Relaxed structures from a DFT study of these cases:
- tricarbonyl(trimethylenemethane)ruthenium adsorbed on a full inhibitor layer of butyltrihydroxysilane (bound by Si(nBu)(OH)3 → SiC4H11O3* + H*; 2.8 per nm²) on methylated amorphous SiO2 (a model of SiOCH), with 2.8 Si-CH3 and 1.4 OH per nm²
- the reaction [C4H11O3Si]* + Ru(tmm)(CO)3 → [C4H11O3Si]Ru(tmm)(CO)2* + CO (Ru(tmm)(CO)3 = tricarbonyl(trimethylenemethane)ruthenium) at a full inhibitor layer of butyltrihydroxysilane (bound by Si(nBu)(OH)3 → SiC4H11O3* + H*; 2.8 per nm²) on methylated amorphous SiO2 (a model of SiOCH), with 2.8 Si-CH3 and 1.4 OH per nm²
- the reaction O-H* + Ru(tmm)(CO)3 → O-Ru(CO)3(tmm·H)* (Ru(tmm)(CO)3 = tricarbonyl(trimethylenemethane)ruthenium) at a full inhibitor layer of butyltrihydroxysilane (bound by Si(nBu)(OH)3 → SiC4H11O3* + H*; 2.8 per nm²) on methylated amorphous SiO2 (a model of SiOCH), with 2.8 Si-CH3 and 1.4 OH per nm²
- the reaction Ru(tmm)(CO)3 → Ru(tmm)(CO)2* + CO (Ru(tmm)(CO)3 = tricarbonyl(trimethylenemethane)ruthenium) at a full inhibitor layer of butyltrihydroxysilane (bound by Si(nBu)(OH)3 → SiC4H11O3* + H*; 2.8 per nm²) on methylated amorphous SiO2 (a model of SiOCH), with 2.8 Si-CH3 and 1.4 OH per nm²
- tricarbonyl(trimethylenemethane)ruthenium adsorbed on a full inhibitor layer of butyltrihydroxysilane (bound by Si(nBu)(OH)3 → SiC4H11O3* + H*; 2.8 per nm²), less one molecule per cell, on methylated amorphous SiO2 (a model of SiOCH), with 2.8 Si-CH3 and 1.4 OH per nm²
- the reaction O-H* + Ru(tmm)(CO)3 → O-Ru(CO)3(tmm·H)* (Ru(tmm)(CO)3 = tricarbonyl(trimethylenemethane)ruthenium) at a full inhibitor layer of butyltrihydroxysilane (bound by Si(nBu)(OH)3 → SiC4H11O3* + H*; 2.8 per nm²), less one molecule per cell, on methylated amorphous SiO2 (a model of SiOCH), with 2.8 Si-CH3 and 1.4 OH per nm²
- the reaction [C4H11O3Si]* + Ru(tmm)(CO)3 → [C4H11O3Si]Ru(tmm)(CO)2* + CO (Ru(tmm)(CO)3 = tricarbonyl(trimethylenemethane)ruthenium) at a full inhibitor layer of butyltrihydroxysilane (bound by Si(nBu)(OH)3 → SiC4H11O3* + H*; 2.8 per nm²), less one molecule per cell, on methylated amorphous SiO2 (a model of SiOCH), with 2.8 Si-CH3 and 1.4 OH per nm²
- the reaction Ru(tmm)(CO)3 → Ru(tmm)(CO)2* + CO (Ru(tmm)(CO)3 = tricarbonyl(trimethylenemethane)ruthenium) at a full inhibitor layer of butyltrihydroxysilane (bound by Si(nBu)(OH)3 → SiC4H11O3* + H*; 2.8 per nm²), less one molecule per cell, on methylated amorphous SiO2 (a model of SiOCH), with 2.8 Si-CH3 and 1.4 OH per nm²

They can include metastable forms and reference structures, such as a clean host or a free molecule. Learned potentials proposed many of the starting structures, and made any amorphous part.

A slab (C27H74O71RuSi33), relaxed in r2SCAN+rVV10 with the first 34 atoms held:
206
Lattice="12.0481 0 0 -0.1842 12.0409 0 0 0 35" pbc="T T F"
H 6.495 8.504 6
H 1.397 2.37 6.221
H 5.891 4.253 6.189
H 11.44 11.547 6.236
O 0.269 11.591 6.618
O 0.771 2.226 6.933
O 8.161 3.645 7.092
H 10.633 4.226 7.212
Si 6.606 3.958 7.436
Si 6.571 8.685 7.449
Si 0.771 0.764 7.654
O 7.192 10.182 7.743
H 2.94 4.14 7.884
Si 9.444 3.98 8.027
O 5.941 2.668 8.148
O 7.549 7.546 8.092
O 5.076 8.57 8.086
O 2.237 0.405 8.21
O 6.488 5.182 8.481
O 9.145 0.083 8.704
O 11.695 0.874 8.784
O 9.067 5.368 8.81
O 3.884 10.753 8.875
O 9.703 2.679 8.951
Si 7.654 6.183 8.968
Si 7.948 10.878 9.001
Si 3.326 0.06 9.346
Si 10.2 1.178 9.301
Si 4.285 9.267 9.312
O 8.806 9.659 9.647
O 2.968 8.441 9.835
O 6.863 11.426 10.101
O 5.329 9.28 10.562
O 2.308 11.819 10.685
Si 2.924 4.257 9.35
O 4.458 1.168 9.648
Si 5.325 2.527 9.639
O 2.82 5.84 9.575
O 4.327 3.746 9.977
O 1.741 3.463 10.143
O 7.37 6.454 10.527
Si 2.903 7.039 10.626
O 6.521 2.631 10.717
O 10.208 1.039 10.915
Si 9.218 9.517 11.215
O 1.572 7.022 11.517
O 4.286 6.976 11.486
O 10.733 9.964 11.465
O 11.628 3.096 11.562
Si 1.183 3.224 11.658
O 9.069 7.993 11.745
Si 7.094 11.529 11.713
O 8.959 3.209 11.809
Si 5.08 8.348 11.891
Si 10.308 2.275 11.967
Si 7.486 2.515 12.008
Si 7.758 7.054 11.971
O 8.229 10.447 12.088
Si 1.987 0.22 12.153
O 7.795 0.943 12.182
O 1.863 1.855 12.258
H 10.867 6.88 12.285
O 1.472 4.571 12.543
O 11.332 6.056 12.476
O 6.509 7.932 12.525
O 0.351 11.639 12.454
H 4.094 3.699 12.616
Si 0.888 6.089 12.651
O 5.811 11.272 12.653
H 8.622 5.155 12.777
Si 11.466 10.395 12.846
O 4.095 9.129 12.878
O 8.115 5.925 13.072
O 2.811 11.522 13.174
O 6.866 3.148 13.34
O 0.13 9.034 13.367
O 10.395 1.723 13.485
C 4.187 3.84 13.694
H 4.367 4.903 13.871
Si 3.43 10.203 13.879
O 1.343 6.822 14.06
O 10.469 10.805 14.057
H 10.224 11.74 14.098
O 5.252 1.247 14.173
H 3.245 3.576 14.169
Si 5.689 11.793 14.226
Si 5.579 2.839 14.318
Si 1.048 8.378 14.519
O 11.438 3.794 14.702
O 2.34 9.331 14.686
H 8.125 0.452 14.849
O 4.564 10.787 14.873
Si 10.589 2.442 14.955
H 7.769 10.734 14.987
H 8.485 5.859 15.057
H 4.479 6.927 15.173
H 6.209 8.603 15.162
C 7.267 11.689 15.154
H 1.953 5.541 15.275
H 11.368 4.477 15.407
O 9.141 2.727 15.638
H 8.81 3.652 15.615
O 11.346 1.333 15.841
O 1.678 0.344 15.87
O 5.955 3.158 15.852
O 8.591 5.392 15.899
H 10.426 10.032 15.925
H 2.616 0.47 16.047
O 2.28 4.977 15.994
O 0.35 8.329 15.965
H 6.78 7.26 16.137
C 4.643 7.479 16.108
C 6.049 8.074 16.106
H 3.922 8.299 16.108
H 7.095 11.8 16.227
H 1.489 3.347 16.397
H 4.769 0.475 16.665
O 11.037 5.513 16.737
Si 0.633 1.231 16.779
O 10.211 10.105 16.863
H 8.095 2.11 17.057
O 1.259 2.713 17.1
H 1.956 10.418 17.081
Si 9.494 5.952 17.152
O 9.384 7.577 17.237
H 7.268 9.503 17.183
H 5.13 5.74 17.282
H 11.775 5.723 17.323
C 4.391 6.548 17.296
C 6.29 9.029 17.267
H 5.538 9.824 17.276
H 3.668 1.645 17.386
Si 5.919 2.525 17.374
Si 2.743 5.735 17.379
C 4.652 1.167 17.505
Si 0.896 8.275 17.517
O 7.408 1.976 17.732
O 1.536 6.796 17.727
Si 10.062 8.891 17.923
H 3.09 9.335 17.901
C 2.05 9.665 17.865
H 4.554 7.076 18.245
H 6.258 8.516 18.231
C 0.177 0.553 18.431
O 5.545 3.699 18.431
H 2.184 3.841 18.415
O 11.584 8.371 18.442
H 11.811 11.527 18.366
H 10.122 1.039 18.455
H 8.714 4.082 18.484
O 2.837 4.557 18.507
H 4.604 3.901 18.569
H 6.868 5.785 18.639
C 8.927 5.137 18.701
H 3.856 11.525 18.71
C 4.675 0.37 18.82
H 1.81 10.141 18.815
H 11.154 2.398 18.858
C 11.024 1.32 19.01
H 8.586 10.489 18.98
H 5.504 12.035 19.005
H 1.046 0.654 19.097
C 7.701 5.789 19.347
C 9.143 9.621 19.34
H 9.758 5.125 19.414
H 7.914 6.839 19.572
H 3.229 1.619 19.807
H 8.44 8.935 19.809
C 4.196 1.152 20.039
O 0.215 4.552 20.124
H 2.579 8.61 20.124
H 9.838 9.961 20.11
H 4.885 1.975 20.25
C 0.071 5.69 20.253
H 7.091 4.029 20.402
C 10.8 1.073 20.497
H 8.681 1.529 20.468
H 5.164 5.607 20.486
C 7.258 5.086 20.624
Ru -0.07 7.517 20.669
H 10.506 12.038 20.673
C 2.163 7.908 20.834
H 9.703 2.896 20.895
H 0.787 10.243 20.884
H 11.695 1.385 21.049
C 9.579 1.817 21.02
H 2.739 7.005 20.999
H 3.161 11.493 21.089
C 5.989 5.701 21.198
C 4.056 0.264 21.267
C 10.211 7.46 21.303
H 8.065 5.136 21.362
H 6.131 6.764 21.413
H 4.83 11.85 21.529
C 0.477 9.493 21.605
O 9.222 7.414 21.893
C 1.345 8.397 21.89
H 3.707 0.828 22.133
H 9.407 1.621 22.08
H 5.686 5.212 22.125
H 11.845 9.835 22.375
C 0.716 7.347 22.655
H 1.277 6.438 22.839
H 0.011 7.621 23.431
O 0.996 9.483 27.932
C 1.394 9.781 28.942

A slab (C26H74O70RuSi33), relaxed in r2SCAN+rVV10 with the first 34 atoms held:
204
Lattice="12.0481 0 0 -0.1842 12.0409 0 0 0 35" pbc="T T F"
H 6.495 8.504 6
H 1.397 2.37 6.221
H 5.891 4.253 6.189
H 11.44 11.547 6.236
O 0.269 11.591 6.618
O 0.771 2.226 6.933
O 8.161 3.645 7.092
H 10.633 4.226 7.212
Si 6.606 3.958 7.436
Si 6.571 8.685 7.449
Si 0.771 0.764 7.654
O 7.192 10.182 7.743
H 2.94 4.14 7.884
Si 9.444 3.98 8.027
O 5.941 2.668 8.147
O 7.549 7.546 8.092
O 5.076 8.57 8.086
O 2.237 0.405 8.21
O 6.488 5.182 8.481
O 9.145 0.083 8.704
O 11.695 0.874 8.784
O 9.067 5.368 8.81
O 3.884 10.753 8.875
O 9.703 2.679 8.951
Si 7.654 6.183 8.968
Si 7.948 10.878 9.001
Si 3.326 0.06 9.346
Si 10.2 1.178 9.301
Si 4.285 9.267 9.312
O 8.806 9.659 9.647
O 2.968 8.441 9.835
O 6.863 11.426 10.101
O 5.329 9.28 10.562
O 2.308 11.819 10.685
Si 2.925 4.257 9.35
O 4.458 1.168 9.648
Si 5.325 2.527 9.639
O 2.822 5.841 9.574
O 4.327 3.746 9.977
O 1.741 3.464 10.142
O 7.37 6.455 10.527
Si 2.902 7.039 10.626
O 6.521 2.631 10.716
O 10.207 1.039 10.915
Si 9.218 9.517 11.215
O 1.57 7.02 11.516
O 4.284 6.977 11.487
O 10.734 9.963 11.464
O 11.626 3.098 11.558
Si 1.181 3.225 11.656
O 9.068 7.993 11.746
Si 7.094 11.529 11.713
O 8.958 3.209 11.81
Si 5.079 8.35 11.892
Si 10.307 2.276 11.966
Si 7.485 2.516 12.008
Si 7.756 7.055 11.971
O 8.231 10.449 12.088
Si 1.986 0.22 12.153
O 7.794 0.943 12.183
O 1.859 1.855 12.256
H 10.869 6.884 12.29
O 1.47 4.57 12.542
O 11.332 6.059 12.482
O 6.507 7.933 12.526
O 0.351 11.638 12.454
H 4.089 3.661 12.588
Si 0.889 6.089 12.652
O 5.813 11.27 12.654
H 8.619 5.156 12.779
Si 11.467 10.392 12.844
O 4.092 9.131 12.877
O 8.112 5.927 13.073
O 2.811 11.525 13.176
O 6.863 3.149 13.339
O 0.134 9.032 13.361
O 10.399 1.725 13.483
C 4.173 3.816 13.666
H 4.336 4.884 13.831
Si 3.43 10.204 13.88
H 3.231 3.544 14.137
O 1.35 6.822 14.06
O 10.474 10.8 14.059
H 10.229 11.734 14.104
O 5.259 1.243 14.179
Si 5.694 11.789 14.228
Si 5.571 2.839 14.311
Si 1.05 8.378 14.517
O 11.44 3.799 14.7
O 2.34 9.332 14.688
H 8.134 0.437 14.838
O 4.567 10.784 14.874
Si 10.592 2.446 14.953
H 7.767 10.722 14.994
H 8.486 5.863 15.06
H 4.544 6.86 15.205
H 6.236 8.587 15.178
C 7.272 11.682 15.154
H 2 5.536 15.272
H 11.37 4.48 15.406
O 9.143 2.734 15.632
H 8.816 3.66 15.611
O 11.351 1.338 15.839
O 5.929 3.177 15.845
O 1.684 0.357 15.879
O 8.593 5.393 15.9
H 10.43 10.029 15.934
O 2.332 4.977 15.992
O 0.344 8.332 15.959
H 2.621 0.478 16.067
C 4.67 7.459 16.116
C 6.069 8.07 16.129
H 3.938 8.268 16.056
H 6.808 7.265 16.183
H 7.103 11.804 16.226
H 1.504 3.351 16.395
H 4.74 0.502 16.657
O 11.037 5.51 16.742
Si 0.634 1.243 16.783
O 10.213 10.106 16.872
H 8.087 2.121 17.034
O 1.255 2.728 17.101
H 1.926 10.43 17.095
Si 9.495 5.951 17.155
O 9.386 7.577 17.242
H 7.257 9.529 17.2
H 11.779 5.729 17.321
C 4.39 6.582 17.339
C 6.284 9.043 17.279
H 5.523 9.829 17.27
H 3.657 1.661 17.425
Si 5.91 2.539 17.365
Si 2.754 5.74 17.386
H 5.145 5.792 17.396
C 4.644 1.181 17.51
Si 0.895 8.271 17.508
O 7.399 1.982 17.707
O 1.527 6.787 17.708
H 3.094 9.337 17.849
Si 10.067 8.889 17.93
C 2.051 9.658 17.856
H 6.25 8.542 18.249
H 4.498 7.16 18.266
C 0.174 0.572 18.436
H 10.107 0.994 18.425
O 5.551 3.714 18.426
H 2.183 3.852 18.424
O 11.589 8.367 18.442
H 11.839 11.539 18.383
H 8.691 4.087 18.481
O 2.838 4.565 18.517
H 4.612 3.911 18.577
H 6.875 5.819 18.647
C 8.922 5.136 18.702
H 3.871 11.529 18.716
C 4.705 0.365 18.812
H 11.09 2.391 18.819
H 1.838 10.108 18.826
C 10.992 1.311 18.988
H 8.601 10.489 18.998
H 5.536 12.016 18.952
H 1.031 0.707 19.111
H 9.754 5.109 19.413
C 7.707 5.805 19.355
C 9.154 9.616 19.353
H 7.937 6.851 19.583
H 8.449 8.931 19.82
H 3.302 1.595 19.883
C 4.285 1.137 20.058
O 0.199 4.523 20.102
H 2.612 8.554 20.095
H 9.854 9.948 20.122
H 4.977 1.967 20.233
C 0.067 5.662 20.234
H 8.621 1.463 20.401
H 7.08 4.05 20.407
C 10.754 1.082 20.475
H 5.165 5.64 20.479
C 7.254 5.106 20.629
H 10.683 0.006 20.669
Ru -0.047 7.489 20.66
H 9.586 2.869 20.832
C 2.194 7.848 20.8
H 2.759 6.934 20.944
H 0.855 10.202 20.9
H 11.627 1.438 21.034
C 9.498 1.788 20.966
C 5.987 5.73 21.195
H 3.333 11.464 21.151
C 4.226 0.244 21.289
C 10.239 7.452 21.311
H 8.058 5.15 21.372
H 6.133 6.793 21.408
H 5.02 11.844 21.495
C 0.541 9.446 21.612
O 9.255 7.417 21.909
C 1.396 8.334 21.873
H 9.313 1.598 22.025
H 5.675 5.246 22.123
H 3.92 0.803 22.175
H -0.124 9.787 22.397
C 0.761 7.283 22.632
H 1.31 6.364 22.797
H 0.069 7.558 23.419

A slab (C27H74O71RuSi33), relaxed in r2SCAN+rVV10 with the first 34 atoms held:
206
Lattice="12.0481 0 0 -0.1842 12.0409 0 0 0 35" pbc="T T F"
H 6.495 8.504 6
H 1.397 2.37 6.221
H 5.891 4.253 6.189
H 11.44 11.547 6.236
O 0.269 11.591 6.618
O 0.771 2.226 6.933
O 8.161 3.645 7.092
H 10.633 4.226 7.212
Si 6.606 3.958 7.436
Si 6.571 8.685 7.449
Si 0.771 0.764 7.654
O 7.192 10.182 7.743
H 2.94 4.14 7.884
Si 9.444 3.98 8.027
O 5.941 2.668 8.147
O 7.549 7.546 8.092
O 5.076 8.57 8.086
O 2.237 0.405 8.21
O 6.488 5.182 8.481
O 9.145 0.083 8.704
O 11.695 0.874 8.784
O 9.067 5.368 8.81
O 3.884 10.753 8.875
O 9.703 2.679 8.951
Si 7.654 6.183 8.968
Si 7.948 10.878 9.001
Si 3.326 0.06 9.346
Si 10.2 1.178 9.301
Si 4.285 9.267 9.312
O 8.806 9.659 9.647
O 2.968 8.441 9.835
O 6.863 11.426 10.101
O 5.329 9.28 10.562
O 2.308 11.819 10.685
Si 2.956 4.275 9.352
O 4.459 1.165 9.648
Si 5.329 2.518 9.631
O 2.903 5.861 9.562
O 4.347 3.741 9.991
O 1.766 3.514 10.16
O 7.336 6.467 10.523
Si 2.889 7.045 10.634
O 6.56 2.607 10.664
O 10.239 1.023 10.909
Si 9.217 9.507 11.221
O 10.748 9.908 11.447
O 1.523 6.958 11.468
O 11.683 3.094 11.576
O 4.23 7.026 11.559
Si 1.236 3.248 11.679
O 9.023 3.197 11.709
Si 7.107 11.553 11.71
O 9.032 7.99 11.781
Si 10.355 2.274 11.939
Si 7.557 2.534 11.923
Si 5.042 8.401 11.92
Si 7.708 7.068 11.97
Si 1.962 0.237 12.141
O 8.243 10.47 12.085
O 7.819 0.968 12.188
O 1.921 1.877 12.262
H 10.87 6.759 12.367
O 0.28 11.734 12.36
O 6.474 7.966 12.532
O 1.537 4.565 12.602
O 5.815 11.343 12.645
O 11.383 5.998 12.662
Si 0.951 6.092 12.715
H 4.106 4.067 12.817
Si 11.505 10.416 12.794
O 4.097 9.232 12.902
H 7.619 5.067 13.047
O 8.084 5.923 13.053
O 6.943 3.305 13.201
O 2.689 11.519 13.234
O 0.358 9.166 13.279
O 10.397 1.732 13.463
C 4.386 4.158 13.868
H 4.759 5.177 14.015
Si 3.416 10.257 13.953
O 10.491 10.758 14.006
H 10.117 11.647 13.983
O 5.287 1.415 14.053
O 1.44 6.893 14.054
Si 5.667 11.931 14.191
Si 5.712 2.974 14.267
H 3.499 4.042 14.487
Si 1.118 8.429 14.508
H 9.026 5.676 14.555
O 11.627 3.729 14.737
O 2.436 9.314 14.821
H 8.104 0.583 14.901
Si 10.785 2.344 14.93
H 11.113 4.542 14.895
O 4.555 10.949 14.867
H 7.697 10.87 15.071
C 7.21 11.843 15.181
H 1.248 3.946 15.414
O 9.387 5.382 15.416
H 7.449 7.842 15.54
O 11.669 1.217 15.627
O 6.341 3.172 15.735
H 9.166 3.596 15.715
O 9.429 2.654 15.775
O 0.2 8.449 15.834
O 1.96 4.088 16.067
H 6.569 6.462 16.215
H 6.968 11.98 16.239
H 0.351 10.429 16.338
C 7.374 7.176 16.405
O 0.875 11.218 16.522
H 4.015 6.618 16.642
H 1.943 2.186 16.731
Si 8.971 6.323 16.722
H 5.136 9.045 16.742
Si 0.361 0.576 16.949
O 0.308 6.035 16.875
H 4.52 1.117 17.04
O 10.131 7.422 17.001
H 2.599 7.57 17.003
H 8.332 2.192 17.111
Si 11.751 7.523 17.1
H 9.278 11.89 17.216
Si 6.209 2.887 17.346
H 7.087 7.785 17.265
H 3.635 9.742 17.332
O 1.566 1.588 17.396
Si 1.424 4.949 17.362
C 3.396 6.978 17.472
C 4.545 9.223 17.644
H 10.246 10.538 17.747
C 4.783 1.83 17.832
O 7.627 2.172 17.786
H 3.913 2.484 17.951
O 8.864 5.277 17.962
O 6.037 4.327 18.092
H 6.837 4.866 18.112
H 7.276 10.552 18.135
C 9.867 11.519 18.064
C 2.804 5.79 18.239
C 11.216 0.432 18.345
H 0.874 3 18.326
O 0.557 3.922 18.316
H 5.11 9.899 18.288
C 4.206 7.922 18.355
H 3.591 5.085 18.524
H 10.826 1.428 18.597
H 5.112 7.409 18.7
C 0.192 8.298 18.691
H 1.255 8.544 18.719
H 8.33 9.312 18.809
H 3.241 11.719 18.825
H 11.682 9.221 18.864
H 5.861 0.373 19.011
C 7.877 10.288 19.008
C 5.028 1.073 19.148
H 11.767 0.098 19.233
H 8.31 2.984 19.192
H 11.435 4.578 19.208
H 2.378 6.144 19.187
H 3.63 8.142 19.262
C 8.95 11.332 19.265
H 8.674 0.254 19.509
H -0.029 7.618 19.518
C 3.8 0.312 19.636
Si 9.215 5.025 19.571
O 10.846 5.133 19.782
H 3.002 1.029 19.855
H 5.347 1.775 19.927
O 8.707 3.524 19.903
H 7.204 10.178 19.861
H 8.469 7.281 20.012
H 6.37 5.753 20.083
H 9.548 11.047 20.138
C 8.41 6.344 20.584
H 4.689 10.767 20.66
H 6.249 8.082 20.925
C 3.911 11.508 20.868
O 2.57 4.011 20.977
C 6.951 6.053 20.962
C 1.488 4.329 21.227
H 4.241 6.551 21.162
H 3.025 10.969 21.21
H 10.41 2.242 21.258
H 9.005 6.513 21.487
H 6.919 5.187 21.632
C 6.247 7.234 21.621
H 4.446 0.088 21.696
Ru 11.795 4.666 21.833
C 11.219 2.488 21.936
H 0.011 1.804 21.969
C 4.817 6.898 22.023
O 7.156 1.721 22.121
C 7.692 0.736 22.231
H 9.034 3.986 22.346
C 0.01 6.465 22.324
H 4.303 7.762 22.448
H 6.82 7.559 22.496
O 0.206 7.536 22.705
H 4.797 6.098 22.766
C 9.885 4.232 22.97
C 10.932 3.273 23.092
H 0.93 3.133 23.829
C 0.059 3.774 23.765
H 9.699 4.905 23.799
H 11.971 4.453 24.599

A slab (C26H74O70RuSi33), relaxed in r2SCAN+rVV10 with the first 34 atoms held:
204
Lattice="12.0481 0 0 -0.1842 12.0409 0 0 0 35" pbc="T T F"
H 6.495 8.504 6
H 1.397 2.37 6.221
H 5.891 4.253 6.189
H 11.44 11.547 6.236
O 0.269 11.591 6.618
O 0.771 2.226 6.933
O 8.161 3.645 7.092
H 10.633 4.226 7.212
Si 6.606 3.958 7.436
Si 6.571 8.685 7.449
Si 0.771 0.764 7.654
O 7.192 10.182 7.743
H 2.94 4.14 7.884
Si 9.444 3.98 8.027
O 5.941 2.668 8.147
O 7.549 7.546 8.092
O 5.076 8.57 8.086
O 2.237 0.405 8.21
O 6.488 5.182 8.481
O 9.145 0.083 8.704
O 11.695 0.874 8.784
O 9.067 5.368 8.81
O 3.884 10.753 8.875
O 9.703 2.679 8.951
Si 7.654 6.183 8.968
Si 7.948 10.878 9.001
Si 3.326 0.06 9.346
Si 10.2 1.178 9.301
Si 4.285 9.267 9.312
O 8.806 9.659 9.647
O 2.968 8.441 9.835
O 6.863 11.426 10.101
O 5.329 9.28 10.562
O 2.308 11.819 10.685
Si 2.956 4.275 9.352
O 4.459 1.164 9.648
Si 5.329 2.518 9.632
O 2.905 5.861 9.561
O 4.347 3.74 9.991
O 1.764 3.516 10.16
O 7.335 6.467 10.523
Si 2.889 7.045 10.633
O 6.56 2.608 10.665
O 10.24 1.023 10.909
Si 9.216 9.508 11.221
O 10.748 9.909 11.446
O 1.521 6.956 11.464
O 11.684 3.093 11.581
O 4.228 7.028 11.562
Si 1.237 3.249 11.68
O 9.024 3.197 11.708
Si 7.107 11.555 11.71
O 9.032 7.99 11.782
Si 10.354 2.273 11.94
Si 7.557 2.535 11.923
Si 5.041 8.402 11.921
Si 7.708 7.069 11.97
Si 1.962 0.238 12.14
O 8.242 10.47 12.086
O 7.82 0.969 12.188
O 1.924 1.877 12.261
H 10.872 6.756 12.367
O 0.279 11.737 12.358
O 6.474 7.966 12.532
O 1.541 4.565 12.603
O 5.814 11.347 12.645
O 11.385 5.996 12.665
Si 0.953 6.091 12.714
Si 11.507 10.417 12.791
H 4.113 4.096 12.855
O 4.099 9.235 12.903
H 7.617 5.066 13.044
O 8.082 5.922 13.052
O 6.946 3.306 13.203
O 2.688 11.52 13.234
O 0.364 9.168 13.271
O 10.392 1.729 13.464
C 4.406 4.175 13.903
Si 3.417 10.259 13.953
O 10.494 10.754 14.006
H 10.115 11.64 13.984
O 5.286 1.42 14.053
H 4.793 5.189 14.053
O 1.444 6.894 14.051
Si 5.666 11.936 14.191
Si 5.724 2.975 14.28
H 3.524 4.066 14.53
Si 1.12 8.431 14.502
H 9.013 5.665 14.553
O 11.625 3.728 14.727
O 2.438 9.314 14.82
H 8.104 0.586 14.899
Si 10.787 2.341 14.929
H 11.11 4.541 14.881
O 4.554 10.954 14.867
H 7.694 10.874 15.077
C 7.209 11.848 15.181
H 1.241 3.945 15.396
O 9.373 5.371 15.415
H 7.428 7.824 15.53
O 11.681 1.219 15.622
O 6.368 3.153 15.744
H 9.165 3.587 15.72
O 9.437 2.647 15.785
O 0.195 8.452 15.824
O 1.95 4.088 16.054
H 6.556 6.449 16.225
H 6.966 11.991 16.238
H 0.372 10.433 16.332
C 7.361 7.166 16.401
O 0.897 11.223 16.505
H 3.99 6.589 16.619
H 1.945 2.207 16.72
Si 8.961 6.319 16.716
H 5.127 8.988 16.681
Si 0.382 0.58 16.938
O 0.293 6.035 16.86
H 4.52 1.128 16.997
O 10.119 7.424 16.983
H 2.586 7.555 16.987
H 8.35 2.192 17.14
Si 11.739 7.524 17.086
H 9.286 11.927 17.22
Si 1.405 4.945 17.347
H 7.08 7.783 17.257
H 3.653 9.72 17.293
O 1.587 1.593 17.381
Si 6.222 2.872 17.356
C 3.381 6.959 17.452
C 4.558 9.187 17.592
H 10.258 10.552 17.678
C 4.796 1.802 17.817
O 7.645 2.177 17.814
H 3.933 2.459 17.969
O 8.861 5.282 17.965
C 9.888 11.521 18.042
O 6.025 4.312 18.097
H 6.822 4.855 18.13
H 7.303 10.557 18.098
C 2.785 5.78 18.229
H 5.149 9.858 18.217
C 11.244 0.42 18.34
H 0.86 3.001 18.322
O 0.523 3.915 18.286
C 4.207 7.9 18.322
H 3.568 5.072 18.515
H 10.863 1.412 18.618
H 5.109 7.379 18.666
C 0.178 8.299 18.677
H 1.241 8.546 18.707
H 8.361 9.286 18.703
H 3.215 11.682 18.715
H 11.667 9.222 18.848
H 5.852 0.272 18.922
C 7.911 10.252 18.953
C 5.034 0.981 19.095
H 11.8 0.06 19.216
H 8.31 3.009 19.238
H 11.421 4.582 19.191
H 2.361 6.142 19.176
H 3.639 8.138 19.229
C 8.989 11.282 19.248
H 8.717 0.191 19.547
H -0.044 7.62 19.505
C 3.792 0.225 19.554
Si 9.212 5.056 19.576
H 3.012 0.95 19.81
O 10.846 5.143 19.774
H 7.243 10.104 19.804
H 5.374 1.638 19.905
O 8.669 3.577 19.946
H 8.49 7.328 19.982
H 6.389 5.792 20.089
H 9.601 10.952 20.094
H 4.636 10.601 20.494
C 8.428 6.402 20.571
C 3.886 11.357 20.743
H 6.25 8.144 20.843
O 2.566 3.897 20.882
C 6.968 6.124 20.958
H 2.985 10.832 21.068
C 1.508 4.273 21.155
H 4.255 6.608 21.161
H 10.366 2.313 21.343
H 9.027 6.583 21.469
C 6.26 7.325 21.574
H 4.263 11.927 21.595
H 6.936 5.282 21.657
Ru 11.851 4.701 21.804
H -0.025 1.84 22.011
C 11.206 2.55 21.986
C 4.835 6.999 22.002
C 0.15 6.502 22.24
H 9.088 4.133 22.42
H 6.837 7.69 22.43
H 4.317 7.879 22.387
O 0.4 7.571 22.592
H 4.825 6.236 22.783
C 9.967 4.366 23.011
C 10.983 3.374 23.128
H 0.998 3.185 23.804
C 0.147 3.853 23.75
H 9.828 5.067 23.826
H 0.061 4.558 24.568
